Relaxed structures: C2/m NbAs2(20-1) on F-43m CdTe(110)

4 cells of NbAs2(20-1) on 3 of CdTe(110), with [010] along [001]; the film is strained by +0.9% and −4.1% in the plane and +1.0% along its normal. The learned potential PET-MAD placed the film on the substrate, for up to three pairs of terminations. DFT then relaxed up to 6 Å on each side of the interface, with the rest of the substrate held and the rest of the film rigid, and the same atoms of each slab alone.

The strained slab of C2/m NbAs2(20-1) alone (48 As and 24 Nb atoms), relaxed in r2SCAN+rVV10:
72
Lattice="0 6.5269 0 -13.8457 0 0 0 0 25.6" pbc="T T F"
As -9.78 0.119 6.725
As -2.858 1.75 6.724
As -9.78 3.382 6.724
As -2.858 5.014 6.725
As -13.663 0.118 6.921
As -6.74 1.75 6.922
As -13.663 3.382 6.922
As -6.74 5.014 6.92
Nb -4.78 0.119 7.62
Nb -11.703 1.75 7.62
Nb -4.78 3.382 7.62
Nb -11.703 5.014 7.62
Nb -1.956 0.119 8.693
Nb -8.879 1.75 8.693
Nb -1.956 3.382 8.693
Nb -8.879 5.014 8.693
As -6.873 0.118 9.224
As -13.796 1.75 9.224
As -6.873 3.382 9.224
As -13.796 5.014 9.224
As -10.847 0.118 9.548
As -3.924 1.75 9.548
As -10.847 3.382 9.548
As -3.924 5.014 9.548
As -2.217 0.118 11.407
As -9.14 1.75 11.407
As -2.217 3.382 11.407
As -9.14 5.014 11.407
As -6.199 0.114 11.64
As -13.121 1.745 11.64
As -6.199 3.377 11.64
As -13.121 5.009 11.64
Nb -11.128 0.116 12.258
Nb -4.205 1.748 12.258
Nb -11.128 3.38 12.258
Nb -4.205 5.011 12.258
Nb -8.26 0.122 13.362
Nb -1.338 1.754 13.362
Nb -8.26 3.386 13.362
Nb -1.338 5.018 13.362
As -13.191 0.12 13.976
As -6.268 1.752 13.976
As -13.191 3.384 13.976
As -6.268 5.016 13.976
As -3.325 0.123 14.205
As -10.248 1.754 14.205
As -3.325 3.386 14.205
As -10.248 5.018 14.205
As -8.534 0.123 16.066
As -1.611 1.755 16.066
As -8.534 3.387 16.066
As -1.611 5.018 16.066
As -12.527 0.121 16.336
As -5.605 1.753 16.336
As -12.527 3.385 16.336
As -5.605 5.016 16.336
Nb -3.609 0.122 16.923
Nb -10.532 1.754 16.923
Nb -3.609 3.385 16.923
Nb -10.532 5.017 16.923
Nb -0.748 0.123 17.985
Nb -7.671 1.755 17.985
Nb -0.748 3.386 17.985
Nb -7.671 5.018 17.985
As -5.716 0.126 18.622
As -12.639 1.758 18.622
As -5.716 3.39 18.622
As -12.639 5.021 18.622
As -9.575 0.122 18.875
As -2.652 1.754 18.875
As -9.575 3.385 18.875
As -2.652 5.017 18.875
